Relaxed structures from a DFT study of these cases:
- tricarbonyl(trimethylenemethane)ruthenium adsorbed on a full inhibitor layer of trimethoxy(propyl)silane (bound by Si(nPr)(OMe)3 → SiC5H13O2* + CH3O*; 1.7 per nm²) on bare TiN(100)
- the reaction [CH3O]* + Ru(tmm)(CO)3 → [CH3O]Ru(tmm)(CO)2* + CO (Ru(tmm)(CO)3 = tricarbonyl(trimethylenemethane)ruthenium) at a full inhibitor layer of trimethoxy(propyl)silane (bound by Si(nPr)(OMe)3 → SiC5H13O2* + CH3O*; 1.7 per nm²) on bare TiN(100)
- the reaction Ru(tmm)(CO)3 → Ru(tmm)(CO)2* + CO* (Ru(tmm)(CO)3 = tricarbonyl(trimethylenemethane)ruthenium) at a full inhibitor layer of trimethoxy(propyl)silane (bound by Si(nPr)(OMe)3 → SiC5H13O2* + CH3O*; 1.7 per nm²) on bare TiN(100)
- tricarbonyl(trimethylenemethane)ruthenium adsorbed on a full inhibitor layer of trimethoxy(propyl)silane (bound by Si(nPr)(OMe)3 → SiC5H13O2* + CH3O*; 1.7 per nm²), less one molecule per cell, on bare TiN(100)
- the reaction Ru(tmm)(CO)3 → Ru(tmm)(CO)2* + CO* (Ru(tmm)(CO)3 = tricarbonyl(trimethylenemethane)ruthenium) at a full inhibitor layer of trimethoxy(propyl)silane (bound by Si(nPr)(OMe)3 → SiC5H13O2* + CH3O*; 1.7 per nm²), less one molecule per cell, on bare TiN(100)
- the reaction [CH3O]* + Ru(tmm)(CO)3 → [CH3O]Ru(tmm)(CO)2* + CO (Ru(tmm)(CO)3 = tricarbonyl(trimethylenemethane)ruthenium) at a full inhibitor layer of trimethoxy(propyl)silane (bound by Si(nPr)(OMe)3 → SiC5H13O2* + CH3O*; 1.7 per nm²), less one molecule per cell, on bare TiN(100)

They can include metastable forms and reference structures, such as a clean host or a free molecule. Learned potentials proposed many of the starting structures, and made any amorphous part.

A slab (C24H54N80O11RuSi3Ti80), relaxed in r2SCAN+rVV10 with the first 80 atoms held:
253
Lattice="13.3585 0 0 0 13.3585 0 0 0 30" pbc="T T F"
N 0 0 6
N 6.679 0 6
Ti 4.676 0.668 6
Ti 11.355 0.668 6
N 2.672 1.336 6
N 9.351 1.336 6
Ti 0.668 2.004 6
Ti 7.347 2.004 6
N 5.343 2.672 6
N 12.023 2.672 6
Ti 3.34 3.34 6
Ti 10.019 3.34 6
N 1.336 4.008 6
N 8.015 4.008 6
Ti 6.011 4.676 6
Ti 12.691 4.676 6
N 4.008 5.343 6
N 10.687 5.343 6
Ti 2.004 6.011 6
Ti 8.683 6.011 6
N 0 6.679 6
N 6.679 6.679 6
Ti 4.676 7.347 6
Ti 11.355 7.347 6
N 2.672 8.015 6
N 9.351 8.015 6
Ti 0.668 8.683 6
Ti 7.347 8.683 6
N 5.343 9.351 6
N 12.023 9.351 6
Ti 3.34 10.019 6
Ti 10.019 10.019 6
N 1.336 10.687 6
N 8.015 10.687 6
Ti 6.011 11.355 6
Ti 12.691 11.355 6
N 4.008 12.023 6
N 10.687 12.023 6
Ti 2.004 12.691 6
Ti 8.683 12.691 6
Ti 0 0 8.112
Ti 6.679 0 8.112
N 4.676 0.668 8.112
N 11.355 0.668 8.112
Ti 2.672 1.336 8.112
Ti 9.351 1.336 8.112
N 0.668 2.004 8.112
N 7.347 2.004 8.112
Ti 5.343 2.672 8.112
Ti 12.023 2.672 8.112
N 3.34 3.34 8.112
N 10.019 3.34 8.112
Ti 1.336 4.008 8.112
Ti 8.015 4.008 8.112
N 6.011 4.676 8.112
N 12.691 4.676 8.112
Ti 4.008 5.343 8.112
Ti 10.687 5.343 8.112
N 2.004 6.011 8.112
N 8.683 6.011 8.112
Ti 0 6.679 8.112
Ti 6.679 6.679 8.112
N 4.676 7.347 8.112
N 11.355 7.347 8.112
Ti 2.672 8.015 8.112
Ti 9.351 8.015 8.112
N 0.668 8.683 8.112
N 7.347 8.683 8.112
Ti 5.343 9.351 8.112
Ti 12.023 9.351 8.112
N 3.34 10.019 8.112
N 10.019 10.019 8.112
Ti 1.336 10.687 8.112
Ti 8.015 10.687 8.112
N 6.011 11.355 8.112
N 12.691 11.355 8.112
Ti 4.008 12.023 8.112
Ti 10.687 12.023 8.112
N 2.004 12.691 8.112
N 8.683 12.691 8.112
Ti 7.333 1.998 10.141
Ti 3.35 10.004 10.133
Ti 4.667 0.69 10.236
Ti 11.346 0.655 10.212
N 9.339 1.336 10.244
Ti 0.682 1.992 10.198
N 5.346 2.67 10.25
N 12.031 2.664 10.225
Ti 3.346 3.323 10.214
Ti 10.02 3.327 10.219
N 1.336 4.009 10.224
N 7.997 3.996 10.242
Ti 5.968 4.665 10.214
Ti 12.685 4.681 10.218
N 10.687 5.346 10.224
Ti 2.028 6.028 10.235
Ti 8.685 6.002 10.219
N 0.01 6.672 10.227
N 6.67 6.677 10.232
Ti 4.657 7.354 10.226
Ti 11.367 7.351 10.2
N 9.351 8.017 10.236
Ti 0.669 8.671 10.247
Ti 7.328 8.697 10.225
N 12.026 9.347 10.238
N 5.336 9.359 10.243
Ti 10.043 10.032 10.212
N 1.346 10.689 10.25
N 8.023 10.692 10.232
Ti 12.674 11.344 10.236
Ti 6.01 11.372 10.246
N 4.007 12.019 10.247
Ti 2.019 12.71 10.21
Ti 8.7 12.692 10.223
N -0.001 13.353 10.234
N 6.685 0.01 10.261
N 2.668 1.337 10.264
N 4.003 5.343 10.26
N 2.674 8.027 10.256
N 10.689 12.026 10.265
Ti 9.427 1.322 12.234
Ti 12.032 2.691 12.247
Ti 1.349 4.001 12.207
Ti 8.033 4.085 12.221
Ti 10.651 5.244 12.196
Ti 6.661 6.656 12.211
Ti 9.241 8.023 12.214
Ti 1.289 10.711 12.227
Ti 8.05 10.711 12.221
Ti 4.016 12.111 12.227
Ti 13.343 13.346 12.227
N 11.35 0.672 12.338
N 0.647 2.001 12.295
Ti 5.192 2.711 12.3
N 3.315 3.338 12.316
N 6.017 4.671 12.328
Ti 0.094 6.629 12.258
N 4.685 7.364 12.332
Ti 2.637 7.919 12.312
Ti 5.491 9.354 12.296
Ti 12.05 9.463 12.279
N 10.019 10.003 12.326
Ti 6.688 13.258 12.312
N 4.67 0.665 12.358
N 10.016 3.33 12.359
N 12.685 4.663 12.35
N 2.001 5.995 12.396
N 8.674 6.004 12.404
N 0.665 8.687 12.361
N 7.361 8.684 12.407
N 6.024 11.369 12.394
N 12.714 11.361 12.401
Ti 10.689 12.023 12.441
N 1.997 12.687 12.359
N 8.693 12.703 12.356
Ti 2.611 1.306 12.507
Ti 4.008 5.374 12.48
N 11.297 7.294 12.62
N 7.424 2.08 12.827
N 3.317 10.106 12.825
Si 11.629 7.387 14.276
O 2.47 1.506 14.388
Si 6.961 1.942 14.449
O 4.115 5.355 14.392
O 5.408 2.522 14.528
O 11.985 2.57 14.536
O 13.139 6.709 14.523
O 11.86 9.02 14.458
O 5.221 9.476 14.509
Si 3.573 9.742 14.457
O 10.681 11.963 14.544
O 6.856 0.269 14.586
O 2.788 8.285 14.609
H 9.339 10.391 14.554
H 2.353 3.546 14.693
H 0.804 2.66 14.756
H 9.336 3.949 14.935
H 6.128 5.291 14.857
H 5.364 6.896 14.905
C 11.708 1.511 14.968
C 1.868 2.603 14.999
H 12.664 4.767 15.135
H 1.026 5.2 15.1
C 5.197 5.83 15.111
H 8.824 8.078 15.091
C 9.586 11.295 15.129
H 9.992 5.831 15.222
H 6.79 8.355 15.172
H 0.389 9.456 15.153
H 8.7 11.946 15.177
H 9.766 2.323 15.323
C 0.027 5.558 15.34
H 6.044 11.897 15.275
H 4.947 13.291 15.332
C 12.701 9.586 15.447
H 3.021 11.911 15.397
H 1.02 0.314 15.475
C 6.151 9.158 15.532
H 12.435 10.635 15.501
H 0.546 11.917 15.505
C 5.978 12.962 15.491
H 2.685 6.52 15.628
C 10.463 6.755 15.576
C 9.24 3.185 15.717
H 4.146 3.599 15.722
C 4.722 2.681 15.778
C 2.586 7.583 15.835
H 6.779 10.028 15.752
C 3.057 10.898 15.822
H 4.059 1.833 15.927
C 7.78 2.81 15.887
C 0.366 12.911 15.885
Ru 11.553 0.021 16.021
C 9.383 7.759 15.982
H 2.012 10.664 16.05
H 1.957 2.547 16.095
H 7.186 3.713 16.074
H 5.043 5.721 16.197
H 1.593 7.812 16.228
H 9.826 10.97 16.151
H 13.349 5.838 16.396
H 9.855 8.667 16.367
H 5.645 8.837 16.444
H 12.534 9.101 16.417
H 11.042 6.465 16.462
H 6.279 13.151 16.526
H 5.438 2.745 16.598
H 7.853 6.354 16.613
H 3.34 7.87 16.574
H 7.664 2.186 16.78
H 10.957 3.901 16.839
C 9.897 0.256 16.9
C 9.907 3.646 17.003
C 8.423 7.195 17.02
H 4.892 11.11 16.968
H 13.33 1.871 17.133
C 3.829 10.939 17.149
C 13.205 13.06 17.213
H 9.404 4.525 17.411
H 7.714 7.948 17.369
C 12.769 1.032 17.526
H 12.519 11.009 17.469
O 8.977 0.369 17.59
H 3.353 13.005 17.59
H 3.763 9.968 17.652
C 12.334 12.044 17.71
H 9.868 2.861 17.76
H 8.972 6.832 17.892
C 3.295 12.026 18.075
H 2.245 11.852 18.318
H 12.268 1.203 18.472
H 11.843 12.222 18.66
H 3.86 12.072 19.008

A slab (C19H38N80O9RuSi2Ti80), relaxed in r2SCAN+rVV10 with the first 80 atoms held:
229
Lattice="13.3585 0 0 0 13.3585 0 0 0 27.5" pbc="T T F"
N 0 0 6
N 6.679 0 6
Ti 4.676 0.668 6
Ti 11.355 0.668 6
N 2.672 1.336 6
N 9.351 1.336 6
Ti 0.668 2.004 6
Ti 7.347 2.004 6
N 5.343 2.672 6
N 12.023 2.672 6
Ti 3.34 3.34 6
Ti 10.019 3.34 6
N 1.336 4.008 6
N 8.015 4.008 6
Ti 6.011 4.676 6
Ti 12.691 4.676 6
N 4.008 5.343 6
N 10.687 5.343 6
Ti 2.004 6.011 6
Ti 8.683 6.011 6
N 0 6.679 6
N 6.679 6.679 6
Ti 4.676 7.347 6
Ti 11.355 7.347 6
N 2.672 8.015 6
N 9.351 8.015 6
Ti 0.668 8.683 6
Ti 7.347 8.683 6
N 5.343 9.351 6
N 12.023 9.351 6
Ti 3.34 10.019 6
Ti 10.019 10.019 6
N 1.336 10.687 6
N 8.015 10.687 6
Ti 6.011 11.355 6
Ti 12.691 11.355 6
N 4.008 12.023 6
N 10.687 12.023 6
Ti 2.004 12.691 6
Ti 8.683 12.691 6
Ti 0 0 8.112
Ti 6.679 0 8.112
N 4.676 0.668 8.112
N 11.355 0.668 8.112
Ti 2.672 1.336 8.112
Ti 9.351 1.336 8.112
N 0.668 2.004 8.112
N 7.347 2.004 8.112
Ti 5.343 2.672 8.112
Ti 12.023 2.672 8.112
N 3.34 3.34 8.112
N 10.019 3.34 8.112
Ti 1.336 4.008 8.112
Ti 8.015 4.008 8.112
N 6.011 4.676 8.112
N 12.691 4.676 8.112
Ti 4.008 5.343 8.112
Ti 10.687 5.343 8.112
N 2.004 6.011 8.112
N 8.683 6.011 8.112
Ti 0 6.679 8.112
Ti 6.679 6.679 8.112
N 4.676 7.347 8.112
N 11.355 7.347 8.112
Ti 2.672 8.015 8.112
Ti 9.351 8.015 8.112
N 0.668 8.683 8.112
N 7.347 8.683 8.112
Ti 5.343 9.351 8.112
Ti 12.023 9.351 8.112
N 3.34 10.019 8.112
N 10.019 10.019 8.112
Ti 1.336 10.687 8.112
Ti 8.015 10.687 8.112
N 6.011 11.355 8.112
N 12.691 11.355 8.112
Ti 4.008 12.023 8.112
Ti 10.687 12.023 8.112
N 2.004 12.691 8.112
N 8.683 12.691 8.112
N 6.688 0.004 10.246
Ti 11.377 0.629 10.217
Ti 4.693 0.679 10.234
N 2.673 1.339 10.242
N 9.35 1.333 10.241
Ti 0.648 1.971 10.211
Ti 7.326 1.999 10.176
N 12.028 2.66 10.245
Ti 10.04 3.324 10.233
Ti 3.366 3.361 10.225
N 1.34 4.003 10.225
N 8.007 3.994 10.244
Ti 5.978 4.665 10.221
Ti 12.689 4.677 10.225
N 10.689 5.343 10.229
Ti 2.018 6.023 10.205
Ti 8.684 6.004 10.226
N 0.009 6.679 10.233
N 6.675 6.675 10.23
Ti 4.667 7.319 10.201
Ti 11.36 7.346 10.221
N 2.67 8.024 10.231
N 9.359 8.018 10.232
Ti 0.647 8.695 10.249
Ti 7.353 8.681 10.211
N 5.341 9.348 10.233
Ti 3.33 10.02 10.21
Ti 10.047 10.036 10.219
N 1.329 10.687 10.24
N 8.02 10.684 10.23
Ti 6.019 11.376 10.231
Ti 12.683 11.379 10.242
N 4 12.026 10.232
Ti 1.972 12.689 10.215
Ti 8.693 12.69 10.217
N 0.001 0 10.275
N 5.347 2.67 10.255
N 4.004 5.346 10.263
N 12.024 9.361 10.26
N 10.686 12.02 10.264
Ti 2.671 1.301 12.231
Ti 9.435 1.319 12.22
Ti 1.358 3.99 12.201
Ti 8.046 4.085 12.222
Ti 10.657 5.247 12.213
Ti 6.657 6.668 12.216
Ti 2.682 8.043 12.22
Ti 9.243 8.02 12.219
Ti 5.36 9.366 12.218
Ti 8.028 10.68 12.216
Ti 3.999 12.009 12.211
N 11.305 0.652 12.297
N 0.728 2.033 12.271
Ti 5.219 2.746 12.309
Ti 12.036 2.703 12.329
N 2.004 6.026 12.341
Ti 0.118 6.63 12.263
N 4.682 7.373 12.325
Ti 12.051 9.471 12.3
N 10.004 10.003 12.329
Ti 1.371 10.684 12.287
N 2.037 12.695 12.314
N 8.673 12.691 12.314
Ti 6.633 13.228 12.293
N 4.67 0.658 12.361
N 3.323 3.345 12.375
N 10.015 3.33 12.4
N 6.017 4.684 12.359
N 12.701 4.67 12.36
N 8.675 6.01 12.391
N 0.672 8.683 12.361
N 7.336 8.678 12.394
N 3.352 10.017 12.365
N 6.007 11.335 12.409
N 12.684 11.36 12.379
Ti 13.332 0.038 12.54
Ti 3.987 5.397 12.517
N 11.319 7.313 12.621
Ti 10.648 12.018 12.555
N 7.394 2.023 12.716
C 12.9 1.184 14.292
Si 11.633 7.359 14.292
Si 7.04 1.852 14.366
O 12.324 2.274 14.405
O 3.906 5.589 14.391
O 10.494 11.953 14.417
O 6.814 0.199 14.506
O 13.147 6.688 14.517
O 1.41 10.843 14.545
O 5.542 2.551 14.555
H 8.857 7.937 14.62
O 11.799 8.982 14.554
H 2.348 2.3 14.739
H 10.047 1.822 14.828
H 2.643 7.184 14.8
H 8.482 11.687 14.794
C 1.026 11.921 14.844
H 3.368 0.783 14.934
H 10.137 5.578 15.002
H 12.821 4.702 15.097
H 1.148 5.282 15.116
H 7.649 5.847 15.115
C 3.59 6.71 15.137
H 4.378 7.479 15.075
H 9.518 10.259 15.061
C 9.474 11.354 15.147
C 2.501 1.355 15.254
C 0.111 5.55 15.331
H 5.933 11.888 15.291
C 10.378 6.57 15.419
H 4.116 3.641 15.543
H 8.314 3.567 15.505
C 9.088 7.395 15.552
C 6.131 12.919 15.584
Ru 0.633 0.173 15.689
C 8.169 2.491 15.685
C 5.108 3.25 15.734
H 12.124 10.643 15.68
H 5.185 0.066 15.793
C 9.532 1.804 15.796
C 12.226 9.568 15.789
H 5.774 4.091 15.939
C 7.867 6.563 15.915
H 9.404 0.747 16.047
H 13.264 9.303 15.992
H 6.982 7.188 16.054
H 3.451 6.452 16.197
H 9.551 11.618 16.21
H 9.246 8.187 16.291
H 0.689 2.92 16.387
H 0.024 5.816 16.386
H 10.799 6.364 16.409
H 6.758 12.928 16.479
C 2.113 1.298 16.635
H 7.645 2.437 16.649
H 5.091 2.562 16.582
H 10.562 3.541 16.563
H 11.582 9.224 16.604
C 12.483 12.941 16.665
C 10.42 2.489 16.826
H 8.035 5.997 16.835
C 0.917 2.018 16.942
H 11.405 2.028 16.876
H 3.092 12.752 16.992
C 2.278 0.044 17.288
O 11.609 12.631 17.349
H 9.962 2.448 17.819
H 0.509 1.95 17.943
H 1.899 13.277 18.294

A slab (C19H38N80O9RuSi2Ti80), relaxed in r2SCAN+rVV10 with the first 80 atoms held:
229
Lattice="13.3585 0 0 0 13.3585 0 0 0 27.5" pbc="T T F"
N 0 0 6
N 6.679 0 6
Ti 4.676 0.668 6
Ti 11.355 0.668 6
N 2.672 1.336 6
N 9.351 1.336 6
Ti 0.668 2.004 6
Ti 7.347 2.004 6
N 5.343 2.672 6
N 12.023 2.672 6
Ti 3.34 3.34 6
Ti 10.019 3.34 6
N 1.336 4.008 6
N 8.015 4.008 6
Ti 6.011 4.676 6
Ti 12.691 4.676 6
N 4.008 5.343 6
N 10.687 5.343 6
Ti 2.004 6.011 6
Ti 8.683 6.011 6
N 0 6.679 6
N 6.679 6.679 6
Ti 4.676 7.347 6
Ti 11.355 7.347 6
N 2.672 8.015 6
N 9.351 8.015 6
Ti 0.668 8.683 6
Ti 7.347 8.683 6
N 5.343 9.351 6
N 12.023 9.351 6
Ti 3.34 10.019 6
Ti 10.019 10.019 6
N 1.336 10.687 6
N 8.015 10.687 6
Ti 6.011 11.355 6
Ti 12.691 11.355 6
N 4.008 12.023 6
N 10.687 12.023 6
Ti 2.004 12.691 6
Ti 8.683 12.691 6
Ti 0 0 8.112
Ti 6.679 0 8.112
N 4.676 0.668 8.112
N 11.355 0.668 8.112
Ti 2.672 1.336 8.112
Ti 9.351 1.336 8.112
N 0.668 2.004 8.112
N 7.347 2.004 8.112
Ti 5.343 2.672 8.112
Ti 12.023 2.672 8.112
N 3.34 3.34 8.112
N 10.019 3.34 8.112
Ti 1.336 4.008 8.112
Ti 8.015 4.008 8.112
N 6.011 4.676 8.112
N 12.691 4.676 8.112
Ti 4.008 5.343 8.112
Ti 10.687 5.343 8.112
N 2.004 6.011 8.112
N 8.683 6.011 8.112
Ti 0 6.679 8.112
Ti 6.679 6.679 8.112
N 4.676 7.347 8.112
N 11.355 7.347 8.112
Ti 2.672 8.015 8.112
Ti 9.351 8.015 8.112
N 0.668 8.683 8.112
N 7.347 8.683 8.112
Ti 5.343 9.351 8.112
Ti 12.023 9.351 8.112
N 3.34 10.019 8.112
N 10.019 10.019 8.112
Ti 1.336 10.687 8.112
Ti 8.015 10.687 8.112
N 6.011 11.355 8.112
N 12.691 11.355 8.112
Ti 4.008 12.023 8.112
Ti 10.687 12.023 8.112
N 2.004 12.691 8.112
N 8.683 12.691 8.112
N 6.687 0.004 10.242
Ti 11.354 0.637 10.21
Ti 4.69 0.678 10.236
N 2.671 1.341 10.235
N 9.347 1.336 10.239
Ti 0.66 1.999 10.204
Ti 7.332 1.999 10.19
N 12.026 2.669 10.236
Ti 10.023 3.335 10.231
Ti 3.36 3.358 10.225
N 1.338 4.007 10.234
N 8.005 3.999 10.244
Ti 5.98 4.667 10.223
Ti 12.693 4.701 10.227
N 10.69 5.35 10.239
Ti 2.016 6.013 10.213
Ti 8.685 6.007 10.232
N 0.006 6.68 10.236
N 6.676 6.676 10.232
Ti 4.67 7.319 10.2
Ti 11.36 7.352 10.186
N 2.671 8.019 10.234
N 9.358 8.02 10.241
Ti 0.642 8.675 10.239
Ti 7.351 8.683 10.213
N 5.345 9.347 10.234
N 12.02 9.351 10.249
Ti 3.345 10.015 10.206
Ti 10.047 10.036 10.222
N 1.332 10.684 10.238
N 8.019 10.685 10.235
Ti 6.014 11.377 10.229
Ti 12.669 11.356 10.23
N 4.004 12.024 10.233
Ti 1.997 12.69 10.211
Ti 8.693 12.691 10.219
N 0.001 13.356 10.23
N 5.344 2.671 10.251
N 4.004 5.344 10.265
N 10.683 12.023 10.264
Ti 2.649 1.309 12.216
Ti 9.448 1.321 12.22
Ti 12.045 2.684 12.229
Ti 1.353 3.983 12.218
Ti 8.043 4.092 12.225
Ti 10.661 5.254 12.227
Ti 6.66 6.672 12.218
Ti 2.687 8.038 12.219
Ti 9.249 8.022 12.23
Ti 5.359 9.368 12.222
Ti 1.368 10.685 12.218
Ti 8.036 10.681 12.22
Ti 3.986 12.017 12.218
Ti 13.341 13.347 12.247
N 0.672 2.003 12.328
Ti 5.208 2.733 12.298
N 6.016 4.682 12.345
Ti 0.124 6.631 12.273
N 4.68 7.372 12.329
Ti 12.046 9.485 12.296
N 10.007 10.007 12.34
N 8.678 12.697 12.333
Ti 6.644 13.226 12.283
N 4.664 0.66 12.367
N 11.362 0.679 12.352
N 3.313 3.332 12.385
N 10.022 3.332 12.41
N 12.698 4.667 12.389
N 2.007 6.02 12.366
N 8.675 6.013 12.404
N 0.676 8.696 12.361
N 7.339 8.681 12.396
N 3.342 10.018 12.388
N 6.004 11.338 12.404
N 12.708 11.361 12.375
N 2.008 12.69 12.382
Ti 3.986 5.391 12.511
Ti 10.653 12.031 12.516
N 7.385 2.026 12.697
N 11.309 7.314 12.702
Si 7.05 1.842 14.345
Si 11.701 7.443 14.344
O 4.067 5.507 14.412
O 10.59 12.006 14.42
O 6.795 0.193 14.519
O 5.569 2.573 14.539
O 13.241 6.81 14.504
O 11.877 9.087 14.537
H 8.734 7.51 14.809
H 9.243 10.485 14.818
H 6.07 5.522 14.929
H 12.559 12.719 14.89
C 0.096 1.338 15.019
H 5.256 7.106 14.961
H 1.063 12.752 14.99
H 11.299 1.379 15.102
H 9.258 2.503 15.14
H 4.853 13.163 15.133
C 0.115 13.267 15.1
H 1.451 5.717 15.217
C 5.112 6.029 15.157
C 9.565 11.473 15.196
H 8.686 12.133 15.204
H 13.228 4.891 15.288
H 6.028 11.839 15.323
H 2.221 1.511 15.381
C 12.197 1.934 15.35
H 12.113 3.015 15.407
H 10.39 5.662 15.382
C 0.386 5.845 15.424
H 0.341 9.637 15.357
C 5.883 12.916 15.412
C 1.261 1.997 15.52
H 4.054 3.542 15.494
C 8.26 2.497 15.597
H 1.287 3.08 15.559
C 10.577 6.717 15.636
C 12.63 9.704 15.582
H 12.318 10.745 15.634
C 4.86 2.855 15.745
H 8.014 3.56 15.744
C 9.243 7.459 15.783
H 9.434 8.494 16.08
H 4.466 1.934 16.181
H 4.931 5.914 16.236
H 9.891 11.33 16.236
H 6.073 13.225 16.443
H 5.527 3.337 16.466
H 8.072 5.773 16.469
H 0.25 6.191 16.451
H 12.431 9.212 16.538
H 11.095 6.694 16.605
H 8.642 0.753 16.809
C 8.305 6.794 16.781
H 7.364 7.34 16.87
C 8.322 1.789 16.957
Ru 13.326 1.02 17.074
H 7.323 1.74 17.404
H 10.277 2.541 17.5
C 11.868 0.011 17.798
H 8.763 6.742 17.772
C 9.269 2.493 17.92
C 1.384 0.11 17.976
H 8.94 3.518 18.109
C 13.195 2.517 18.246
O 10.988 12.764 18.21
O 2.266 12.934 18.474
H 9.329 1.974 18.879
O 13.111 3.453 18.903

A slab (C19H38N80O9RuSi2Ti80), relaxed in r2SCAN+rVV10 with the first 80 atoms held:
229
Lattice="13.3585 0 0 0 13.3585 0 0 0 27.5" pbc="T T F"
N 0 0 6
N 6.679 0 6
Ti 4.676 0.668 6
Ti 11.355 0.668 6
N 2.672 1.336 6
N 9.351 1.336 6
Ti 0.668 2.004 6
Ti 7.347 2.004 6
N 5.343 2.672 6
N 12.023 2.672 6
Ti 3.34 3.34 6
Ti 10.019 3.34 6
N 1.336 4.008 6
N 8.015 4.008 6
Ti 6.011 4.676 6
Ti 12.691 4.676 6
N 4.008 5.343 6
N 10.687 5.343 6
Ti 2.004 6.011 6
Ti 8.683 6.011 6
N 0 6.679 6
N 6.679 6.679 6
Ti 4.676 7.347 6
Ti 11.355 7.347 6
N 2.672 8.015 6
N 9.351 8.015 6
Ti 0.668 8.683 6
Ti 7.347 8.683 6
N 5.343 9.351 6
N 12.023 9.351 6
Ti 3.34 10.019 6
Ti 10.019 10.019 6
N 1.336 10.687 6
N 8.015 10.687 6
Ti 6.011 11.355 6
Ti 12.691 11.355 6
N 4.008 12.023 6
N 10.687 12.023 6
Ti 2.004 12.691 6
Ti 8.683 12.691 6
Ti 0 0 8.112
Ti 6.679 0 8.112
N 4.676 0.668 8.112
N 11.355 0.668 8.112
Ti 2.672 1.336 8.112
Ti 9.351 1.336 8.112
N 0.668 2.004 8.112
N 7.347 2.004 8.112
Ti 5.343 2.672 8.112
Ti 12.023 2.672 8.112
N 3.34 3.34 8.112
N 10.019 3.34 8.112
Ti 1.336 4.008 8.112
Ti 8.015 4.008 8.112
N 6.011 4.676 8.112
N 12.691 4.676 8.112
Ti 4.008 5.343 8.112
Ti 10.687 5.343 8.112
N 2.004 6.011 8.112
N 8.683 6.011 8.112
Ti 0 6.679 8.112
Ti 6.679 6.679 8.112
N 4.676 7.347 8.112
N 11.355 7.347 8.112
Ti 2.672 8.015 8.112
Ti 9.351 8.015 8.112
N 0.668 8.683 8.112
N 7.347 8.683 8.112
Ti 5.343 9.351 8.112
Ti 12.023 9.351 8.112
N 3.34 10.019 8.112
N 10.019 10.019 8.112
Ti 1.336 10.687 8.112
Ti 8.015 10.687 8.112
N 6.011 11.355 8.112
N 12.691 11.355 8.112
Ti 4.008 12.023 8.112
Ti 10.687 12.023 8.112
N 2.004 12.691 8.112
N 8.683 12.691 8.112
N 6.682 0.003 10.249
Ti 11.375 0.635 10.217
Ti 4.671 0.684 10.243
N 9.355 1.332 10.236
Ti 0.659 1.974 10.215
Ti 7.33 1.995 10.212
N 12.027 2.662 10.231
Ti 3.356 3.344 10.232
Ti 10.032 3.328 10.223
N 1.337 4.002 10.228
N 8.004 3.997 10.237
Ti 5.974 4.665 10.216
Ti 12.687 4.68 10.214
N 10.689 5.346 10.223
Ti 2.02 6.019 10.202
Ti 8.684 6.005 10.224
N 0.01 6.681 10.231
N 6.674 6.676 10.228
Ti 4.668 7.323 10.196
Ti 11.362 7.35 10.224
N 2.671 8.024 10.232
N 9.359 8.02 10.231
Ti 7.356 8.682 10.209
N 5.341 9.351 10.231
Ti 3.316 10.026 10.228
Ti 10.049 10.042 10.215
N 1.329 10.692 10.226
N 8.021 10.685 10.228
Ti 6.018 11.378 10.228
N 3.997 12.028 10.244
Ti 1.975 12.69 10.243
Ti 8.698 12.689 10.214
N 2.665 1.336 10.267
N 5.341 2.67 10.256
N 4.002 5.342 10.26
Ti 0.655 8.707 10.259
N 12.025 9.358 10.259
Ti 12.697 11.364 10.251
N 10.692 12.024 10.263
N 0.006 13.355 10.284
Ti 9.451 1.316 12.213
Ti 1.355 3.989 12.204
Ti 8.043 4.092 12.212
Ti 10.657 5.251 12.203
Ti 6.656 6.67 12.211
Ti 2.693 8.029 12.219
Ti 9.245 8.018 12.217
Ti 5.363 9.367 12.216
Ti 8.034 10.68 12.212
Ti 3.997 12.019 12.228
N 4.678 0.662 12.348
N 0.666 2.035 12.277
Ti 5.218 2.744 12.306
Ti 12.034 2.703 12.279
N 6.017 4.686 12.348
N 12.695 4.676 12.339
N 2.005 6.018 12.338
Ti 0.12 6.631 12.26
N 4.685 7.368 12.32
N 0.662 8.656 12.342
Ti 12.036 9.473 12.302
N 10.004 10.003 12.32
Ti 1.375 10.675 12.349
N 2.028 12.687 12.345
N 8.68 12.694 12.31
Ti 6.643 13.228 12.294
N 11.354 0.664 12.354
Ti 2.612 1.297 12.356
N 3.319 3.349 12.367
N 10.009 3.334 12.376
N 8.676 6.013 12.387
N 7.34 8.679 12.391
N 3.378 10.004 12.352
N 6.009 11.337 12.407
N 12.685 11.365 12.389
Ti 13.345 13.343 12.439
Ti 3.988 5.392 12.52
N 11.32 7.309 12.615
Ti 10.659 12.024 12.574
N 7.399 2.018 12.652
H 3.566 1.234 14.307
Si 7.123 1.867 14.325
Si 11.641 7.362 14.287
O 3.91 5.59 14.387
C 1.675 10.231 14.444
O 10.456 11.913 14.403
O 6.834 0.229 14.49
O 12.089 2.673 14.482
O 13.168 6.717 14.5
O 11.783 8.988 14.526
O 5.669 2.638 14.557
H 8.853 7.857 14.617
C 12.841 1.806 14.818
H 2.617 7.16 14.789
C 2.719 1.561 14.924
H 8.459 11.753 14.875
H 10.21 5.537 15.021
H 4.345 7.501 15.045
H 9.411 10.247 15.002
H 3.097 12.308 15.031
H 10.09 1.218 15.126
H 2.705 2.636 15.067
H 1.174 5.303 15.076
H 7.733 5.715 15.12
C 3.575 6.716 15.124
H 8.806 3.396 15.203
H 12.837 4.79 15.246
C 9.442 11.337 15.154
Ru 0.681 0.553 15.321
H 5.953 11.945 15.338
C 0.171 5.624 15.361
C 10.416 6.543 15.422
O 2.003 9.74 15.424
H 12.64 10.58 15.468
C 8.355 2.465 15.577
H 4.347 3.836 15.56
C 9.1 7.326 15.551
C 6.119 12.995 15.581
H 5.155 0.127 15.721
C 12.222 9.617 15.739
C 5.276 3.318 15.763
C 7.909 6.451 15.911
C 2.538 12.7 15.878
C 9.47 1.495 15.987
H 6.028 4.062 16.031
H 6.996 7.04 16.029
C 2.6 0.75 16.123
H 3.451 6.469 16.188
H 12.981 9.005 16.231
H 9.598 11.531 16.223
C 12.761 12.918 16.216
H 9.032 0.556 16.339
H 9.23 8.123 16.29
H 0.189 5.968 16.397
H 10.85 6.366 16.412
H 11.369 9.774 16.398
H 7.8 2.759 16.478
H 6.716 13.066 16.494
H 5.148 2.594 16.57
H 10.781 3.041 16.742
H 2.417 12.021 16.714
H 8.088 5.905 16.841
O 12.012 12.403 16.938
C 10.338 2.101 17.081
C 1.829 1.284 17.177
H 1.765 2.358 17.298
H 11.149 1.435 17.372
H 1.614 0.678 18.048
H 9.736 2.314 17.969
